Relaxed structures from a DFT study of the reaction Hf-O-H* + Ti(OMe)4 → Hf-O-Ti(OMe)3* + MeOH (next cycle's ligand exchange; following O-H* + HfCl4 → O-HfCl3* + HCl and then O-HfCl3* + H2O → O-HfCl2(OH)* + HCl and then O-HfCl2(OH)* + H2O → O-HfCl(OH)2* + HCl and then O-HfCl(OH)2* + H2O → O-Hf(OH)3* + HCl; the grafted Hf is bonded to one O and one OH of the surface) on α-cristobalite SiO2(101) with 4.9 single silanols per nm²

They can include metastable forms and reference structures, such as a clean host or a free molecule. Learned potentials proposed many of the starting structures, and made any amorphous part.

A slab (C3H26HfO70Si32Ti), relaxed in r2SCAN+rVV10 with the first 40 atoms held:
133
Lattice="12.8567 0 0 -2.0524 12.6918 0 0 0 27.5" pbc="T T F"
H 7.08 2.814 6
H 3.353 5.987 6
H -0.375 9.16 6
H 8.755 12.333 6
H 1.73 0.184 6.474
H 10.859 3.357 6.474
H 7.132 6.53 6.474
H 3.405 9.703 6.474
O 5.86 1.102 7.332
O 2.133 4.275 7.332
O 11.262 7.448 7.332
O 7.535 10.621 7.332
Si 6.589 2.542 7.355
Si 2.862 5.715 7.355
Si -0.866 8.888 7.355
Si 8.264 12.061 7.355
Si 2.254 0.294 7.843
O 9.266 0.518 7.774
Si 11.383 3.467 7.843
O 5.539 3.691 7.774
Si 7.656 6.64 7.843
O 1.812 6.864 7.774
Si 3.929 9.813 7.843
O 10.942 10.037 7.774
O 0 2.816 7.898
O 9.129 5.989 7.898
O 5.402 9.162 7.898
O 1.675 12.335 7.898
Si 5.232 0.017 8.345
O 2.383 1.84 8.29
Si 1.505 3.19 8.345
O 11.512 5.013 8.29
Si 10.634 6.363 8.345
O 7.785 8.186 8.29
Si 6.907 9.536 8.345
O 4.058 11.358 8.29
O 7.806 2.577 8.414
O 4.078 5.75 8.414
O 0.351 8.923 8.414
O 9.48 12.096 8.414
Si 9.107 1.72 8.849
Si 1.649 8.063 8.849
O 10.407 2.677 8.865
Si 5.377 4.893 8.853
O 6.681 5.846 8.863
O 2.951 9.02 8.864
Si 10.781 11.238 8.851
O -0.776 12.195 8.863
O 5.242 0.665 9.825
O 1.534 3.831 9.824
O 10.633 7.005 9.828
O 6.936 10.173 9.825
O 8.939 1.133 10.348
O 1.447 7.453 10.329
O 10.592 10.662 10.348
O 5.181 4.327 10.353
O 0.064 2.192 11.249
O 1.73 11.718 11.248
Si 4.57 0.437 11.273
Si 0.866 3.6 11.268
O 9.198 5.379 11.296
Si 9.988 6.794 11.29
O 5.482 8.517 11.261
Si 6.28 9.921 11.27
O 3.587 1.658 11.639
O -0.144 4.816 11.595
O 8.987 8.01 11.645
O 5.259 11.139 11.595
Si 9.422 1.368 11.875
Si 5.669 4.544 11.883
Si 1.949 7.685 11.85
Si -1.757 10.881 11.871
O 7.131 3.896 12.104
O 3.413 7.053 12.084
O -0.298 10.241 12.101
O 10.885 0.757 12.166
O 9.517 2.934 12.237
O 2.086 9.257 12.169
O -1.629 12.453 12.224
O 5.809 6.107 12.259
O 5.758 0.434 12.382
Si 12.441 1.129 12.378
O 2.013 3.609 12.406
Si 8.664 4.301 12.384
O 11.168 6.798 12.396
Si 4.947 7.467 12.387
O 7.432 9.972 12.401
Si 1.251 10.63 12.36
Si -0.367 5.936 12.746
Si 5.037 12.293 12.694
O 8.362 0.579 12.824
Si 3.351 2.781 12.793
O 4.62 3.785 12.849
O 0.902 6.936 12.834
Si 8.777 9.145 12.792
O 10.042 10.145 12.847
O 5.215 8.105 13.847
O 1.559 11.222 13.815
O -0.176 1.78 13.856
O 8.803 4.895 13.888
H 0.737 1.754 14.177
O 3.02 2.122 14.229
O -0.685 5.216 14.172
H 9.675 5.199 14.166
O 4.737 11.544 14.15
H -0.348 4.323 14.296
O 8.599 8.511 14.27
H 5.259 10.746 14.315
H 7.762 8.061 14.428
H 4.521 8.573 14.382
H 3.722 1.611 14.691
H 8.991 2.682 15.031
H 9.542 0.998 15.202
O 3.57 9.471 15.387
Hf 2.686 11.317 15.423
O 4.986 0.685 15.455
C 9.1 1.848 15.726
H 3.128 8.799 15.914
O 7.845 1.49 16.248
H 9.761 2.149 16.543
Ti 6.215 0.99 16.717
H 0.398 10.796 16.745
O 1.339 10.965 16.757
O 4.168 11.811 17.055
H 5.1 10.018 17.401
C 4.964 10.984 17.89
O 5.602 1.955 18.093
H 5.941 11.442 18.058
H 5.112 3.845 18.714
H 4.462 10.838 18.849
C 5.78 3.023 18.982
H 6.813 3.386 18.961
H 5.54 2.698 19.998
